Relaxed structures from a DFT study of the reaction O-H* + AlMe2Cl → O-AlMeCl* + CH4 (first ligand exchange) on hydroxylated monoclinic HfO2(-111), with 2.3 terminal OH and 2.3 bridging OH per nm²

They can include metastable forms, forms that only their symmetry keeps from distorting, and reference structures, such as a clean host or a free molecule. Many lattices were held, and may come from another functional. Learned potentials proposed many of the starting structures, and made any amorphous part.

A slab (1 Al, 2 C, 1 Cl, 18 H, 36 Hf and 78 O atoms), relaxed in r2SCAN+rVV10 with the first 45 atoms held:
136
Lattice="11.8704 0 0 -4.9449 11.0328 0 0 0 27.5" pbc="T T F"
H 5.751 0.775 6.004
H 0.148 4.439 6
H 6.411 8.122 6.001
O 6.536 0.742 6.556
O 0.933 4.409 6.553
O 7.196 8.091 6.554
H 7.313 2.317 6.789
H 1.708 5.995 6.787
H -3.897 9.674 6.787
O 7.827 3.063 7.194
O 2.221 6.74 7.193
O -3.384 10.418 7.194
O 10.59 0.437 7.717
O 4.985 4.115 7.717
O -0.62 7.793 7.717
O 4.18 0.523 7.891
O -1.425 4.201 7.891
O 4.84 7.878 7.891
O 1.743 1.992 8.309
Hf 9.5 2.307 8.263
O 8.008 5.67 8.308
Hf 3.895 5.984 8.263
O 2.403 9.348 8.307
Hf -1.71 9.662 8.263
Hf 6.26 0.164 8.485
O 8.253 0.694 8.528
Hf 3.756 2.563 8.468
Hf 0.655 3.841 8.484
O 2.648 4.372 8.528
Hf -1.849 6.241 8.467
Hf 6.92 7.519 8.484
O -2.957 8.05 8.527
Hf 4.416 9.918 8.467
Hf 0.508 0.409 8.787
Hf 6.774 4.087 8.787
Hf 1.168 7.764 8.787
O 5.817 2.116 9.188
O 0.213 5.793 9.187
O 6.478 9.47 9.187
O -0.556 2.245 9.378
O 5.71 5.923 9.378
O 0.104 9.6 9.378
O 8.502 3.201 9.728
O 2.897 6.879 9.728
O -2.708 10.556 9.728
O 3.697 2.759 10.429
O -1.909 6.449 10.44
O 4.365 10.12 10.435
O 6.605 0.145 10.786
O 1.002 3.828 10.782
O 7.284 7.515 10.799
O 0.211 0.289 10.942
O 6.474 3.98 10.934
O 0.861 7.66 10.943
Hf 5.494 1.978 11.288
Hf -0.126 5.666 11.313
Hf 6.153 9.332 11.288
Hf -0.267 2.278 11.535
Hf 5.999 5.964 11.534
O 4.223 0.413 11.618
O -1.383 4.083 11.609
O 4.884 7.773 11.599
Hf 0.381 9.636 11.587
O 9.627 1.673 11.668
Hf 8.512 3.484 11.748
O 4.022 5.371 11.669
Hf 2.9 7.182 11.743
O -1.598 9.035 11.688
Hf -2.686 10.855 11.75
Hf 8.355 0.117 11.977
Hf 2.755 3.807 11.961
Hf -2.822 7.446 12.015
O 1.772 1.793 12.344
O 2.418 9.164 12.345
O 8.036 5.467 12.354
O 7.231 1.943 12.491
O 1.632 5.639 12.489
O -3.974 9.306 12.547
O 4.554 3.021 12.819
O 5.212 10.341 12.847
O -1.07 6.655 12.879
O -0.282 2.528 13.562
O 6.002 6.253 13.562
O 0.331 9.868 13.627
O 8.796 3.49 13.897
O 3.205 7.206 13.896
O -2.384 10.886 13.946
O 2.418 3.688 14.036
O -3.167 7.333 14.134
O 3.091 11.024 14.068
Hf 1.468 1.704 14.491
Hf 7.735 5.335 14.483
Hf 2.101 9.041 14.486
Hf -3.632 9.32 14.706
O 5.589 1.415 14.752
Hf 7.588 1.923 14.803
Hf 4.491 3.254 14.775
O -0.014 5.051 14.75
Hf 1.982 5.611 14.768
O 6.273 8.766 14.833
Hf 5.134 10.574 14.805
Hf -1.116 6.839 14.932
O 0.245 0.096 14.999
Hf -1.268 3.446 15.032
O 6.508 3.777 14.972
Hf 4.989 7.152 15.018
O 0.903 7.435 14.966
Hf -0.601 10.915 15.167
O 9.667 1.556 15.404
O 4.062 5.273 15.381
O 3.254 1.765 15.494
O 9.494 5.253 15.55
O -1.623 8.922 15.521
O 3.924 9.013 15.547
O 1.174 10.065 16.046
O 0.419 2.706 16.08
O 6.665 6.344 16.093
H 0.944 3.457 16.478
H 7.231 7.017 16.51
H 1.651 10.775 16.542
O 7.321 1.382 16.737
O 1.733 4.962 16.685
O -3.71 8.742 16.779
H -0.177 6.222 16.94
H 2.515 4.924 17.243
H 8.097 1.383 17.304
Al -1.961 8.625 17.433
H 7.503 8.988 17.437
C -0.854 6.903 17.482
Cl -1.202 10.842 17.66
H -1.456 6.242 18.112
H -0.124 7.385 18.155
C -2.498 8.567 19.346
H -3.04 7.646 19.6
H -3.145 9.409 19.627
H -1.639 8.613 20.024

A slab (1 Al, 2 C, 1 Cl, 18 H, 36 Hf and 78 O atoms), relaxed in r2SCAN+rVV10 with the first 45 atoms held:
136
Lattice="11.8704 0 0 -4.9449 11.0328 0 0 0 27.5" pbc="T T F"
H 5.751 0.775 6.004
H 0.148 4.439 6
H 6.411 8.122 6.001
O 6.536 0.742 6.556
O 0.933 4.409 6.553
O 7.196 8.091 6.554
H 7.313 2.317 6.789
H 1.708 5.995 6.787
H -3.897 9.674 6.787
O 7.827 3.063 7.194
O 2.221 6.74 7.193
O -3.384 10.418 7.194
O 10.59 0.437 7.717
O 4.985 4.115 7.717
O -0.62 7.793 7.717
O 4.18 0.523 7.891
O -1.425 4.201 7.891
O 4.84 7.878 7.891
O 1.743 1.992 8.309
Hf 9.5 2.307 8.263
O 8.008 5.67 8.308
Hf 3.895 5.984 8.263
O 2.403 9.348 8.307
Hf -1.71 9.662 8.263
Hf 6.26 0.164 8.485
O 8.253 0.694 8.528
Hf 3.756 2.563 8.468
Hf 0.655 3.841 8.484
O 2.648 4.372 8.528
Hf -1.849 6.241 8.467
Hf 6.92 7.519 8.484
O -2.957 8.05 8.527
Hf 4.416 9.918 8.467
Hf 0.508 0.409 8.787
Hf 6.774 4.087 8.787
Hf 1.168 7.764 8.787
O 5.817 2.116 9.188
O 0.213 5.793 9.187
O 6.478 9.47 9.187
O -0.556 2.245 9.378
O 5.71 5.923 9.378
O 0.104 9.6 9.378
O 8.502 3.201 9.728
O 2.897 6.879 9.728
O -2.708 10.556 9.728
O 3.697 2.756 10.434
O -1.907 6.443 10.434
O 4.355 10.119 10.433
O 6.605 0.148 10.786
O 1.009 3.818 10.781
O 7.272 7.502 10.785
O 0.208 0.298 10.936
O 6.474 3.979 10.936
O 0.865 7.659 10.94
Hf 5.493 1.977 11.29
Hf -0.11 5.651 11.285
Hf 6.149 9.335 11.289
Hf -0.268 2.272 11.539
Hf 5.995 5.957 11.541
O 4.225 0.412 11.633
O -1.378 4.087 11.611
O 4.885 7.769 11.616
Hf 0.387 9.638 11.579
O 9.623 1.683 11.668
Hf 8.512 3.494 11.749
O 4.018 5.365 11.667
Hf 2.902 7.179 11.748
O -1.586 9.034 11.684
Hf -2.692 10.842 11.758
Hf 8.355 0.122 11.978
Hf 2.758 3.8 11.973
Hf -2.85 7.469 11.986
O 1.777 1.781 12.362
O 8.036 5.475 12.355
O 2.418 9.159 12.356
O 7.233 1.95 12.5
O 1.633 5.632 12.488
O -3.974 9.306 12.49
O 4.561 3.023 12.829
O -1.053 6.668 12.83
O 5.201 10.368 12.831
O -0.278 2.525 13.567
O 5.986 6.208 13.576
O 0.349 9.885 13.623
O 8.799 3.515 13.908
O 3.203 7.2 13.907
O -2.393 10.85 13.985
O 2.428 3.677 14.053
O -3.156 7.339 14.088
O 3.085 11.022 14.075
Hf 1.469 1.681 14.503
Hf 7.737 5.362 14.499
Hf 2.108 9.04 14.501
O 0.004 5.039 14.717
O 6.23 8.754 14.697
O 5.595 1.411 14.753
Hf 7.593 1.935 14.802
Hf 4.497 3.249 14.787
Hf 1.999 5.601 14.788
Hf -1.08 6.812 14.792
Hf -3.69 9.289 14.787
Hf 5.124 10.574 14.795
O 0.211 0.103 14.972
Hf -1.263 3.444 15.031
O 6.517 3.784 15.004
Hf 4.993 7.151 15.029
O 0.913 7.422 14.989
Hf -0.588 10.902 15.145
O 9.657 1.569 15.399
O 4.06 5.262 15.406
O 3.267 1.745 15.514
O -2.337 5.299 15.548
O -1.474 8.843 15.467
O 3.922 9.013 15.56
O 0.42 2.706 16.085
O 6.7 6.424 16.088
O 1.152 10.071 16.073
H 0.936 3.461 16.487
H 7.224 7.157 16.496
H 1.651 10.799 16.529
O 7.317 1.36 16.732
O 1.694 4.998 16.709
O -3.733 8.767 16.704
Al -2.063 8.708 17.182
H 8.097 1.344 17.294
H 2.465 4.962 17.282
H -0.419 6.691 17.521
Cl -1.405 10.749 17.753
C -1.256 7.163 18.062
H -1.987 6.377 18.274
H -0.815 7.469 19.017
H 7.669 8.749 19.285
C -3.723 8.595 20.253
H -2.826 9.212 20.324
H 8.417 7.546 20.366
H 7.458 8.881 21.047

A slab (1 Al, 2 C, 1 Cl, 18 H, 36 Hf and 78 O atoms), relaxed in r2SCAN+rVV10 with the first 45 atoms held:
136
Lattice="11.8704 0 0 -4.9449 11.0328 0 0 0 27.5" pbc="T T F"
H 5.751 0.775 6.004
H 0.148 4.439 6
H 6.411 8.122 6.001
O 6.536 0.742 6.556
O 0.933 4.409 6.553
O 7.196 8.091 6.554
H 7.313 2.317 6.789
H 1.708 5.995 6.787
H -3.897 9.674 6.787
O 7.827 3.063 7.194
O 2.221 6.74 7.193
O -3.384 10.418 7.194
O 10.59 0.437 7.717
O 4.985 4.115 7.717
O -0.62 7.793 7.717
O 4.18 0.523 7.891
O -1.425 4.201 7.891
O 4.84 7.878 7.891
O 1.743 1.992 8.309
Hf 9.5 2.307 8.263
O 8.008 5.67 8.308
Hf 3.895 5.984 8.263
O 2.403 9.348 8.307
Hf -1.71 9.662 8.263
Hf 6.26 0.164 8.485
O 8.253 0.694 8.528
Hf 3.756 2.563 8.468
Hf 0.655 3.841 8.484
O 2.648 4.372 8.528
Hf -1.849 6.241 8.467
Hf 6.92 7.519 8.484
O -2.957 8.05 8.527
Hf 4.416 9.918 8.467
Hf 0.508 0.409 8.787
Hf 6.774 4.087 8.787
Hf 1.168 7.764 8.787
O 5.817 2.115 9.188
O 0.213 5.793 9.187
O 6.478 9.47 9.187
O -0.555 2.245 9.378
O 5.71 5.923 9.378
O 0.105 9.6 9.378
O 8.502 3.201 9.728
O 2.897 6.879 9.728
O -2.708 10.556 9.728
O 3.7 2.775 10.435
O -1.904 6.437 10.434
O 4.363 10.12 10.435
O 6.609 0.151 10.784
O 1.01 3.829 10.786
O 7.273 7.52 10.79
O 0.207 0.29 10.938
O 6.467 3.981 10.943
O 0.863 7.652 10.937
Hf 5.489 1.988 11.297
Hf -0.105 5.652 11.291
Hf 6.146 9.335 11.289
Hf -0.268 2.279 11.543
Hf 0.387 9.633 11.541
O 4.221 0.412 11.597
O -1.375 4.09 11.616
Hf 5.993 5.966 11.576
O 4.879 7.773 11.6
O 9.625 1.681 11.671
O 4.025 5.364 11.702
O -1.599 9.037 11.673
Hf -2.692 10.861 11.741
Hf 8.51 3.499 11.75
Hf 2.909 7.177 11.757
Hf 8.358 0.121 11.975
Hf 2.76 3.791 11.996
Hf -2.848 7.456 11.974
O 1.763 1.796 12.341
O 8.033 5.478 12.339
O 2.417 9.156 12.344
O 7.238 1.956 12.493
O 1.64 5.631 12.504
O -3.98 9.304 12.542
O -1.056 6.684 12.832
O 5.221 10.352 12.849
O 4.531 2.982 12.854
O -0.29 2.507 13.575
O 6.018 6.295 13.598
O 0.354 9.885 13.573
O 8.81 3.532 13.909
O 3.193 7.237 13.942
O -2.407 10.886 13.89
O 3.077 11.031 14.049
O 2.392 3.632 14.083
O -3.169 7.333 14.079
Hf 1.467 1.689 14.504
Hf 7.713 5.366 14.501
Hf 2.115 9.053 14.496
O 5.595 1.38 14.748
O -0.019 5.067 14.7
Hf -3.613 9.299 14.695
Hf 7.59 1.925 14.774
Hf 4.482 3.203 14.834
Hf 1.992 5.609 14.779
Hf -1.108 6.874 14.795
Hf 5.153 10.589 14.809
O 6.51 3.751 14.931
O 6.279 8.753 14.86
O 0.27 0.076 15.038
Hf -1.262 3.475 15.028
O 0.884 7.454 14.988
Hf -0.606 10.834 15.046
Hf 4.969 7.177 15.133
O 4.055 5.22 15.24
O 9.665 1.571 15.392
O -1.617 8.944 15.432
O 3.908 9.095 15.512
O 3.248 1.633 15.568
O -2.341 5.342 15.573
O 0.417 2.724 16.088
O 6.685 6.252 16.12
O 1.062 10.068 16.092
H 0.939 3.466 16.496
H 1.588 10.815 16.494
O 7.33 1.31 16.701
O 1.704 5.04 16.7
H 7.49 7.638 16.68
O 7.999 8.497 16.77
H 8.127 1.257 17.238
H -3.042 8.301 17.225
H 4.271 3.797 17.325
H 2.427 5.145 17.327
H 5.868 2.97 17.422
Al 6.14 5.571 17.709
Cl 4.415 7.102 17.738
C 5.265 3.803 17.804
H 8.489 5.74 18.728
H 5.051 3.541 18.849
C 7.485 6.046 19.051
H 7.522 7.125 19.244
H 7.309 5.562 20.018

A slab (1 Al, 2 C, 1 Cl, 18 H, 36 Hf and 78 O atoms), relaxed in r2SCAN+rVV10 with the first 45 atoms held:
136
Lattice="11.8704 0 0 -4.9449 11.0328 0 0 0 27.5" pbc="T T F"
H 5.751 0.775 6.004
H 0.148 4.439 6
H 6.411 8.122 6.001
O 6.536 0.742 6.556
O 0.933 4.409 6.553
O 7.196 8.091 6.554
H 7.313 2.317 6.789
H 1.708 5.995 6.787
H -3.897 9.674 6.787
O 7.827 3.063 7.194
O 2.221 6.74 7.193
O -3.384 10.418 7.194
O 10.59 0.437 7.717
O 4.985 4.115 7.717
O -0.62 7.793 7.717
O 4.18 0.523 7.891
O -1.425 4.201 7.891
O 4.84 7.878 7.891
O 1.743 1.992 8.309
Hf 9.5 2.307 8.263
O 8.008 5.67 8.308
Hf 3.895 5.984 8.263
O 2.403 9.348 8.307
Hf -1.71 9.662 8.263
Hf 6.26 0.164 8.485
O 8.253 0.694 8.528
Hf 3.756 2.563 8.468
Hf 0.655 3.841 8.484
O 2.648 4.372 8.528
Hf -1.849 6.241 8.467
Hf 6.92 7.519 8.484
O -2.957 8.05 8.527
Hf 4.416 9.918 8.467
Hf 0.508 0.409 8.787
Hf 6.774 4.087 8.787
Hf 1.168 7.764 8.787
O 5.817 2.115 9.188
O 0.213 5.793 9.187
O 6.478 9.47 9.187
O -0.555 2.245 9.378
O 5.71 5.923 9.378
O 0.105 9.6 9.378
O 8.502 3.201 9.728
O 2.897 6.879 9.728
O -2.708 10.556 9.728
O 3.703 2.77 10.439
O -1.904 6.448 10.432
O 4.364 10.127 10.433
O 6.609 0.168 10.791
O 1.009 3.823 10.789
O 7.275 7.506 10.778
O 0.204 0.298 10.937
O 6.473 3.971 10.943
O 0.863 7.657 10.941
Hf 5.482 1.985 11.302
Hf -0.11 5.658 11.29
Hf 6.156 9.333 11.29
Hf -0.271 2.278 11.541
Hf 5.999 5.957 11.537
O 4.218 0.415 11.603
O -1.382 4.09 11.605
O 4.885 7.768 11.598
Hf 0.387 9.648 11.571
O 9.614 1.685 11.669
Hf 8.514 3.499 11.747
O 4.025 5.355 11.681
Hf 2.906 7.17 11.739
O -1.58 9.039 11.693
Hf -2.696 10.847 11.76
Hf 8.361 0.117 11.976
Hf 2.761 3.791 11.994
Hf -2.849 7.474 11.981
O 8.042 5.475 12.342
O 2.431 9.16 12.317
O 1.758 1.791 12.355
O 7.228 1.952 12.539
O 1.635 5.627 12.494
O -3.972 9.305 12.5
O -1.06 6.678 12.835
O 5.207 10.361 12.838
O 4.543 2.976 12.874
O -0.313 2.518 13.575
O 6.007 6.241 13.556
O 0.407 9.957 13.607
O 8.812 3.524 13.907
O 3.201 7.216 13.887
O -2.397 10.865 13.943
O 2.407 3.666 14.074
O -3.177 7.335 14.076
O 3.095 11.02 14.079
Hf 1.453 1.678 14.493
Hf 7.738 5.372 14.492
Hf 2.149 9.022 14.452
Hf 7.589 1.945 14.745
O -0.019 5.06 14.732
O 6.263 8.755 14.721
Hf 1.983 5.608 14.777
Hf -1.113 6.886 14.8
Hf -3.611 9.282 14.8
Hf 5.157 10.559 14.802
O 5.613 1.409 14.912
Hf 4.477 3.232 14.854
O 6.512 3.785 14.929
O 0.231 0.093 15.002
Hf -1.263 3.475 15.042
Hf 5.008 7.159 15.014
O 0.905 7.43 14.959
Hf -0.617 10.836 15.155
O 4.051 5.28 15.341
O 9.598 1.567 15.448
O -1.539 8.898 15.398
O 3.226 1.684 15.496
O -2.347 5.335 15.567
O 3.938 9.002 15.552
O 1.185 9.962 16.023
O 0.406 2.715 16.091
O 6.675 6.389 16.084
H 0.93 3.465 16.487
H 7.193 7.137 16.494
O 1.716 5.012 16.708
O 7.959 8.69 16.722
O 7.34 1.686 16.882
H 1.15 9.634 16.925
H 2.511 4.95 17.249
H 8.197 1.479 17.275
H 3.897 3.178 17.315
H 5.372 4.226 17.27
H -3.138 8.686 17.294
Cl 4.326 0.123 17.838
C 4.882 3.381 17.764
Al 5.957 1.758 18.071
H 4.62 3.75 18.766
H 7.259 0.39 19.83
C 6.754 1.364 19.809
H 7.499 2.114 20.102
H 6.002 1.34 20.604

A slab (1 Al, 2 C, 1 Cl, 18 H, 36 Hf and 78 O atoms), relaxed in r2SCAN+rVV10 with the first 45 atoms held:
136
Lattice="11.8704 0 0 -4.9449 11.0328 0 0 0 27.5" pbc="T T F"
H 5.751 0.775 6.004
H 0.148 4.439 6
H 6.411 8.122 6.001
O 6.536 0.742 6.556
O 0.933 4.409 6.553
O 7.196 8.091 6.554
H 7.313 2.317 6.789
H 1.708 5.995 6.787
H -3.897 9.674 6.787
O 7.827 3.063 7.194
O 2.221 6.74 7.193
O -3.384 10.418 7.194
O 10.59 0.437 7.717
O 4.985 4.115 7.717
O -0.62 7.793 7.717
O 4.18 0.523 7.891
O -1.425 4.201 7.891
O 4.84 7.878 7.891
O 1.743 1.992 8.309
Hf 9.5 2.307 8.263
O 8.008 5.67 8.308
Hf 3.895 5.984 8.263
O 2.403 9.348 8.307
Hf -1.71 9.662 8.263
Hf 6.26 0.164 8.485
O 8.253 0.694 8.528
Hf 3.756 2.563 8.468
Hf 0.655 3.841 8.484
O 2.648 4.372 8.528
Hf -1.849 6.241 8.467
Hf 6.92 7.519 8.484
O -2.957 8.05 8.527
Hf 4.416 9.918 8.467
Hf 0.508 0.409 8.787
Hf 6.774 4.087 8.787
Hf 1.168 7.764 8.787
O 5.817 2.115 9.188
O 0.213 5.793 9.187
O 6.478 9.47 9.187
O -0.555 2.245 9.378
O 5.71 5.923 9.378
O 0.105 9.6 9.378
O 8.502 3.201 9.728
O 2.897 6.879 9.728
O -2.708 10.556 9.728
O 3.699 2.769 10.431
O -1.904 6.44 10.434
O 4.362 10.123 10.437
O 6.613 0.147 10.786
O 1.007 3.829 10.781
O 7.272 7.521 10.792
O 0.205 0.29 10.939
O 6.469 3.982 10.942
O 0.864 7.652 10.936
Hf 5.496 1.984 11.291
Hf -0.107 5.652 11.29
Hf 6.143 9.337 11.29
Hf -0.27 2.279 11.543
Hf 0.388 9.631 11.541
O 4.225 0.411 11.599
O -1.379 4.09 11.613
Hf 5.995 5.967 11.579
O 4.88 7.771 11.604
O 9.626 1.682 11.681
O 4.025 5.363 11.698
O -1.598 9.037 11.675
Hf -2.692 10.862 11.738
Hf 8.508 3.5 11.753
Hf 2.91 7.172 11.756
Hf 8.357 0.123 11.988
Hf 2.754 3.793 11.982
Hf -2.848 7.456 11.976
O 1.764 1.796 12.336
O 8.031 5.481 12.343
O 2.421 9.15 12.348
O 7.237 1.957 12.492
O 1.637 5.63 12.5
O -3.979 9.307 12.542
O 4.534 2.988 12.832
O -1.055 6.683 12.834
O 5.213 10.347 12.854
O -0.275 2.532 13.571
O 6.011 6.283 13.607
O 0.358 9.876 13.575
O 8.805 3.545 13.917
O 3.199 7.218 13.944
O -2.399 10.893 13.889
O 2.4 3.637 14.069
O -3.167 7.334 14.082
O 3.061 11.025 14.068
Hf 1.466 1.694 14.503
Hf 7.714 5.367 14.51
Hf 2.123 9.039 14.491
O 5.592 1.381 14.745
O -0.016 5.068 14.71
Hf -3.61 9.302 14.692
Hf 7.603 1.933 14.798
Hf 4.483 3.208 14.797
Hf 1.992 5.601 14.787
Hf -1.105 6.874 14.798
Hf 5.152 10.584 14.816
O 6.502 3.755 14.94
O 6.285 8.746 14.868
O 0.273 0.077 15.023
Hf -1.263 3.472 15.034
O 0.889 7.45 14.996
Hf -0.605 10.837 15.033
Hf 4.973 7.171 15.143
O 9.684 1.555 15.328
O 4.058 5.204 15.283
O -1.61 8.948 15.43
O 3.907 9.078 15.51
O 3.253 1.647 15.567
O -2.336 5.346 15.578
O 0.419 2.72 16.086
O 6.7 6.265 16.134
O 1.072 10.068 16.099
H 0.942 3.463 16.496
H 1.629 10.766 16.51
O 1.711 5.013 16.703
H 7.501 7.675 16.688
O 7.428 1.509 16.754
O 8.009 8.534 16.772
H -3.036 8.34 17.234
H 6.664 1.816 17.253
H 4.953 3.331 17.32
H 2.468 5.072 17.297
Cl 4.412 7.116 17.742
Al 6.205 5.687 17.771
C 5.475 3.887 18.114
H 6.266 3.233 18.502
H 8.536 6.007 18.804
H 4.737 3.97 18.924
C 7.516 6.296 19.095
H 7.512 7.381 19.248
H 7.34 5.842 20.077

A slab (1 Al, 2 C, 1 Cl, 18 H, 36 Hf and 78 O atoms), relaxed in r2SCAN+rVV10 with the first 45 atoms held:
136
Lattice="11.8704 0 0 -4.9449 11.0328 0 0 0 27.5" pbc="T T F"
H 5.751 0.775 6.004
H 0.148 4.439 6
H 6.411 8.122 6.001
O 6.536 0.742 6.556
O 0.933 4.409 6.553
O 7.196 8.091 6.554
H 7.313 2.317 6.789
H 1.708 5.995 6.787
H -3.897 9.674 6.787
O 7.827 3.063 7.194
O 2.221 6.74 7.193
O -3.384 10.418 7.194
O 10.59 0.437 7.717
O 4.985 4.115 7.717
O -0.62 7.793 7.717
O 4.18 0.523 7.891
O -1.425 4.201 7.891
O 4.84 7.878 7.891
O 1.743 1.992 8.309
Hf 9.5 2.307 8.263
O 8.008 5.67 8.308
Hf 3.895 5.984 8.263
O 2.403 9.348 8.307
Hf -1.71 9.662 8.263
Hf 6.26 0.164 8.485
O 8.253 0.694 8.528
Hf 3.756 2.563 8.468
Hf 0.655 3.841 8.484
O 2.648 4.372 8.528
Hf -1.849 6.241 8.467
Hf 6.92 7.519 8.484
O -2.957 8.05 8.527
Hf 4.416 9.918 8.467
Hf 0.508 0.409 8.787
Hf 6.774 4.087 8.787
Hf 1.168 7.764 8.787
O 5.817 2.116 9.188
O 0.213 5.793 9.187
O 6.478 9.47 9.187
O -0.556 2.245 9.378
O 5.71 5.923 9.378
O 0.104 9.6 9.378
O 8.502 3.201 9.728
O 2.897 6.879 9.728
O -2.708 10.556 9.728
O 3.699 2.764 10.43
O -1.907 6.455 10.44
O 4.367 10.124 10.433
O 6.605 0.145 10.786
O 1.004 3.829 10.78
O 7.287 7.514 10.798
O 0.209 0.291 10.943
O 6.475 3.982 10.937
O 0.86 7.659 10.944
Hf 5.493 1.978 11.288
Hf -0.123 5.666 11.309
Hf 6.154 9.332 11.285
Hf -0.268 2.281 11.534
Hf 6 5.966 11.536
O 4.221 0.414 11.611
O -1.387 4.085 11.595
O 4.884 7.771 11.587
Hf 0.381 9.637 11.589
O 9.628 1.671 11.675
Hf 8.513 3.484 11.749
O 4.027 5.369 11.675
Hf 2.901 7.179 11.745
O -1.598 9.037 11.694
Hf -2.688 10.857 11.75
Hf 8.354 0.115 11.975
Hf 2.755 3.808 11.962
Hf -2.823 7.45 12.015
O 1.771 1.798 12.34
O 2.422 9.163 12.339
O 8.038 5.47 12.358
O 7.228 1.942 12.493
O 1.634 5.635 12.49
O -3.978 9.308 12.542
O 4.551 3.013 12.825
O 5.202 10.32 12.849
O -1.072 6.647 12.875
O -0.279 2.558 13.557
O 6.016 6.282 13.568
O 0.34 9.876 13.625
O 8.796 3.487 13.894
O 3.222 7.204 13.894
O -2.38 10.894 13.944
O 2.424 3.688 14.042
O -3.156 7.35 14.145
O 3.091 11.027 14.068
Hf 1.466 1.714 14.483
Hf 7.739 5.337 14.481
Hf 2.107 9.037 14.476
Hf -3.629 9.337 14.705
O 5.586 1.42 14.772
Hf 7.585 1.925 14.798
Hf 4.486 3.249 14.78
O -0.01 5.055 14.765
Hf 1.984 5.612 14.782
Hf 5.133 10.579 14.803
O 0.227 0.121 14.933
Hf -1.103 6.831 14.921
O 0.91 7.434 14.918
O 6.289 8.776 14.89
Hf -1.268 3.449 15.038
O 6.505 3.781 14.96
Hf 4.993 7.158 15.028
Hf -0.603 10.904 15.184
O 9.663 1.558 15.409
O 4.074 5.275 15.384
O 3.242 1.753 15.52
O 9.494 5.25 15.535
O -1.607 8.944 15.527
O 3.926 9.012 15.544
O 1.186 10.048 16.049
O 0.419 2.704 16.083
O 6.672 6.333 16.107
H 0.943 3.46 16.479
H 1.683 10.755 16.526
H 7.227 6.936 16.62
O 7.317 1.387 16.74
O 1.747 4.943 16.685
O -3.64 9.121 16.82
H 2.528 4.912 17.245
H 4.699 0.73 17.251
H 8.103 1.394 17.295
Al -1.877 9.098 17.438
H 7.532 9.336 17.444
Cl -0.816 7.034 17.52
C -0.931 10.976 17.617
H 3.207 0.51 18.094
H -0.323 10.533 18.418
C -2.372 9.034 19.359
H -2.986 8.15 19.577
H -2.941 9.913 19.69
H -1.5 8.964 20.019

A slab (1 Al, 1 C, 1 Cl, 14 H, 36 Hf and 78 O atoms), relaxed in r2SCAN+rVV10 with the first 45 atoms held:
131
Lattice="11.8704 0 0 -4.9449 11.0328 0 0 0 27.5" pbc="T T F"
H 5.751 0.775 6.004
H 0.148 4.439 6
H 6.411 8.122 6.001
O 6.536 0.742 6.556
O 0.933 4.409 6.553
O 7.196 8.091 6.554
H 7.313 2.317 6.789
H 1.708 5.995 6.787
H -3.897 9.674 6.787
O 7.827 3.063 7.194
O 2.221 6.74 7.193
O -3.384 10.418 7.194
O 10.59 0.437 7.717
O 4.985 4.115 7.717
O -0.62 7.793 7.717
O 4.18 0.523 7.891
O -1.425 4.201 7.891
O 4.84 7.878 7.891
O 1.743 1.992 8.309
Hf 9.5 2.307 8.263
O 8.008 5.67 8.308
Hf 3.895 5.984 8.263
O 2.403 9.348 8.307
Hf -1.71 9.662 8.263
Hf 6.26 0.164 8.485
O 8.253 0.694 8.528
Hf 3.756 2.563 8.468
Hf 0.655 3.841 8.484
O 2.648 4.372 8.528
Hf -1.849 6.241 8.467
Hf 6.92 7.519 8.484
O -2.957 8.05 8.527
Hf 4.416 9.918 8.467
Hf 0.508 0.409 8.787
Hf 6.774 4.087 8.787
Hf 1.168 7.764 8.787
O 5.817 2.115 9.188
O 0.213 5.793 9.187
O 6.478 9.47 9.187
O -0.555 2.245 9.378
O 5.71 5.923 9.378
O 0.105 9.6 9.378
O 8.502 3.201 9.728
O 2.897 6.879 9.728
O -2.708 10.556 9.728
O 3.698 2.756 10.434
O -1.907 6.443 10.434
O 4.355 10.119 10.433
O 6.605 0.148 10.786
O 1.009 3.818 10.781
O 7.272 7.502 10.784
O 0.208 0.298 10.936
O 6.474 3.979 10.936
O 0.866 7.659 10.94
Hf 5.493 1.977 11.291
Hf -0.11 5.651 11.284
Hf 6.148 9.335 11.29
Hf -0.268 2.272 11.54
Hf 5.995 5.957 11.541
O 4.225 0.413 11.633
O -1.378 4.087 11.611
O 4.885 7.769 11.616
Hf 0.387 9.638 11.579
O 9.623 1.684 11.669
Hf 8.512 3.494 11.749
O 4.018 5.365 11.667
Hf 2.902 7.179 11.748
O -1.586 9.034 11.684
Hf -2.692 10.842 11.758
Hf 8.355 0.122 11.978
Hf 2.758 3.8 11.973
Hf -2.85 7.47 11.985
O 1.778 1.78 12.363
O 8.036 5.475 12.355
O 2.418 9.159 12.356
O 7.234 1.951 12.5
O 1.633 5.632 12.489
O -3.974 9.306 12.49
O 4.561 3.024 12.828
O -1.053 6.669 12.828
O 5.2 10.369 12.831
O -0.278 2.526 13.567
O 5.986 6.207 13.576
O 0.349 9.884 13.623
O 8.799 3.515 13.908
O 3.203 7.199 13.907
O -2.393 10.848 13.987
O 2.428 3.677 14.053
O -3.155 7.34 14.087
O 3.084 11.022 14.076
Hf 1.469 1.681 14.503
Hf 7.738 5.362 14.499
Hf 2.108 9.04 14.501
O 0.004 5.038 14.715
O 6.229 8.754 14.694
O 5.595 1.411 14.753
Hf 7.594 1.935 14.802
Hf 4.497 3.249 14.787
Hf 2 5.601 14.788
Hf -1.079 6.811 14.789
Hf -3.692 9.288 14.788
Hf 5.124 10.575 14.795
O 0.21 0.103 14.97
Hf -1.262 3.444 15.032
O 6.517 3.785 15.004
Hf 4.993 7.151 15.029
O 0.913 7.421 14.989
Hf -0.587 10.902 15.145
O 9.657 1.569 15.399
O 4.06 5.262 15.406
O 3.267 1.745 15.513
O -2.335 5.3 15.548
O -1.471 8.838 15.471
O 3.922 9.013 15.56
O 0.421 2.706 16.085
O 6.701 6.426 16.086
O 1.152 10.071 16.073
H 0.937 3.46 16.487
H 7.223 7.158 16.497
H 1.651 10.798 16.529
O 7.317 1.362 16.732
O 1.693 4.998 16.709
O -3.736 8.776 16.706
Al -2.067 8.714 17.181
H 8.097 1.346 17.294
H 2.463 4.963 17.284
H -0.435 6.713 17.581
Cl -1.404 10.753 17.752
C -1.293 7.175 18.096
H -2.027 6.383 18.273
H -0.89 7.475 19.071
